Relaxed surfaces of GeCo7 (Fm-3m)

Miller indices refer to the conventional cell with roughly a = 7.0 Å. A slab's termination, or an adsorbate's site, needn't be the most stable one. Unless it was free, the lattice is the bulk crystal's, which may come from another functional.

A (111) slab (21 Co and 3 Ge atoms, net moment 36.6 μB), relaxed in r2SCAN with the first 8 atoms held:
24
Lattice="5.0178 0 0 -2.5089 4.3456 0 0 0 24.2626" pbc="T T F"
Co 0 1.449 11.107
Co 2.509 1.449 11.107
Co -1.254 3.621 11.107
Co 1.254 3.621 11.107
Co 1.254 0.724 13.156
Co 3.763 0.724 13.156
Ge 0 2.897 13.156
Co 2.509 2.897 13.156
Co 1.278 0.738 7.044
Co 3.74 0.738 7.044
Co 2.509 2.87 7.044
Co 0 2.897 7.069
Co 2.509 0.003 9.043
Co 1.257 2.171 9.043
Co 3.761 2.171 9.043
Ge 0 0 9.093
Co 0 0 15.201
Co 2.509 0.026 15.223
Co 1.277 2.16 15.223
Co 3.741 2.16 15.223
Co 0 1.458 17.168
Co -1.247 3.617 17.168
Co 1.247 3.617 17.168
Ge 2.509 1.449 17.462

A (331) slab (49 Co and 7 Ge atoms, net moment 86.1 μB), relaxed in r2SCAN with the first 24 atoms held:
56
Lattice="5.0178 0 0 2.5089 10.9361 0 0 0 26.23" pbc="T T F"
Ge 0 0 11.08
Co 2.509 0 11.08
Co 1.254 5.468 11.08
Co 3.763 5.468 11.08
Co 1.254 2.015 11.894
Co 3.763 2.015 11.894
Co 2.509 7.483 11.894
Co 5.018 7.483 11.894
Ge 2.509 4.029 12.708
Co 5.018 4.029 12.708
Co 3.763 9.497 12.708
Co 6.272 9.497 12.708
Co 2.509 0.576 13.522
Co 5.018 0.576 13.522
Co 3.763 6.044 13.522
Co 6.272 6.044 13.522
Co 1.254 2.59 14.336
Co 3.763 2.59 14.336
Co 2.509 8.058 14.336
Ge 5.018 8.058 14.336
Co 2.509 4.605 15.15
Co 5.018 4.605 15.15
Co 3.763 10.073 15.15
Co 6.272 10.073 15.15
Co 1.238 0.881 7.285
Co 3.78 0.881 7.285
Ge 2.509 3.034 7.63
Co 5.018 2.934 7.958
Co 1.253 4.924 8.71
Co 3.765 4.924 8.71
Co 2.509 10.316 8.669
Co 5.018 10.331 8.706
Ge 5.018 7.015 9.275
Co 1.278 1.466 9.481
Co 3.74 1.466 9.481
Co 2.509 6.877 9.495
Co 2.509 3.475 10.216
Co 3.76 8.883 10.237
Co 6.275 8.883 10.237
Co 5.018 3.453 10.294
Ge 5.018 1.178 15.906
Co 2.509 1.134 15.967
Co 3.766 6.617 16.008
Co 6.27 6.617 16.008
Co 1.284 3.189 16.74
Co 3.734 3.189 16.74
Co 2.509 8.591 16.777
Co 5.018 8.604 16.815
Co 5.018 5.131 17.549
Co 3.778 10.549 17.51
Co 6.258 10.549 17.51
Ge 2.509 5.373 17.714
Co 2.509 1.572 18.315
Co 5.018 1.636 18.271
Co 1.258 3.544 18.989
Co 3.76 3.544 18.989

A (110) slab (35 Co and 5 Ge atoms, net moment 61.3 μB), relaxed in r2SCAN:
40
Lattice="5.0178 0 0 0 7.0963 0 0 0 26.5646" pbc="T T F"
Co 1.251 1.712 7.266
Co 3.767 1.712 7.266
Ge 2.509 3.747 8.077
Co 0 3.531 8.33
Co 2.509 7.049 8.327
Co 0 7.054 8.284
Co 1.275 1.794 9.549
Co 3.742 1.794 9.549
Co 1.251 5.306 9.482
Co 3.767 5.306 9.482
Co 2.509 3.561 10.745
Co 0 3.551 10.774
Ge 0 7.093 10.774
Co 2.509 7.09 10.786
Co 1.252 1.781 12.041
Co 3.766 1.781 12.041
Co 1.255 5.321 12.013
Co 3.762 5.321 12.013
Co 0 3.569 13.282
Ge 2.509 3.565 13.282
Co 0 7.082 13.282
Co 2.509 7.087 13.282
Co 1.252 1.781 14.523
Co 3.766 1.781 14.523
Co 1.255 5.321 14.552
Co 3.762 5.321 14.552
Co 0 3.551 15.791
Co 2.509 3.561 15.82
Ge 0 7.093 15.79
Co 2.509 7.09 15.778
Co 1.275 1.794 17.015
Co 3.742 1.794 17.015
Co 1.251 5.306 17.083
Co 3.767 5.306 17.083
Co 0 3.531 18.234
Co 2.509 7.049 18.237
Co 0 7.054 18.28
Ge 2.509 3.747 18.487
Co 1.251 1.712 19.299
Co 3.767 1.712 19.299

A (211) slab (56 Co and 8 Ge atoms, net moment 98 μB), relaxed in r2SCAN with the first 20 atoms held:
64
Lattice="5.0178 0 0 0 12.2911 0 0 0 25.6082" pbc="T T F"
Co 0 0 11.356
Ge 2.509 0 11.356
Co 0 6.146 11.356
Co 2.509 6.146 11.356
Co 1.254 4.097 12.08
Co 3.763 4.097 12.08
Co 1.254 10.243 12.08
Co 3.763 10.243 12.08
Co 0 2.049 12.804
Co 2.509 2.049 12.804
Ge 0 8.194 12.804
Co 2.509 8.194 12.804
Co 1.254 0 13.528
Co 3.763 0 13.528
Co 1.254 6.146 13.528
Co 3.763 6.146 13.528
Co 0 4.097 14.253
Ge 2.509 4.097 14.253
Co 0 10.243 14.253
Co 2.509 10.243 14.253
Ge 0 12.085 7.004
Co 2.509 12.213 7.185
Co 1.229 3.985 7.909
Co 3.788 3.985 7.909
Co 1.256 10.159 7.874
Co 3.761 10.159 7.874
Ge 2.509 8.071 8.247
Co 0 1.922 8.366
Co 2.509 1.985 8.501
Co 0 8.138 8.514
Co 1.272 6.123 9.135
Co 3.746 6.123 9.135
Co 1.245 12.252 9.206
Co 3.773 12.252 9.206
Co 2.509 4.099 9.933
Co 0 10.244 9.943
Co 2.509 10.199 9.944
Ge 0 4.115 9.968
Co 1.242 2.054 10.61
Co 3.776 2.054 10.61
Co 1.271 8.185 10.6
Co 3.747 8.185 10.6
Co 1.25 2.055 14.994
Co 3.768 2.055 14.994
Co 1.276 8.196 15.021
Co 3.742 8.196 15.021
Ge 0 12.275 15.63
Co 0 6.149 15.668
Co 2.509 6.155 15.66
Co 2.509 12.285 15.673
Co 1.276 10.231 16.432
Co 3.741 10.231 16.432
Co 1.243 4.131 16.49
Co 3.775 4.131 16.49
Co 2.509 2.128 17.096
Co 0 2.186 17.093
Co 0 8.231 17.162
Ge 2.509 8.274 17.387
Co 1.235 6.184 17.696
Co 3.783 6.184 17.696
Co 1.231 0.164 17.754
Co 3.787 0.164 17.754
Co 0 10.427 18.403
Co 2.509 10.67 18.454
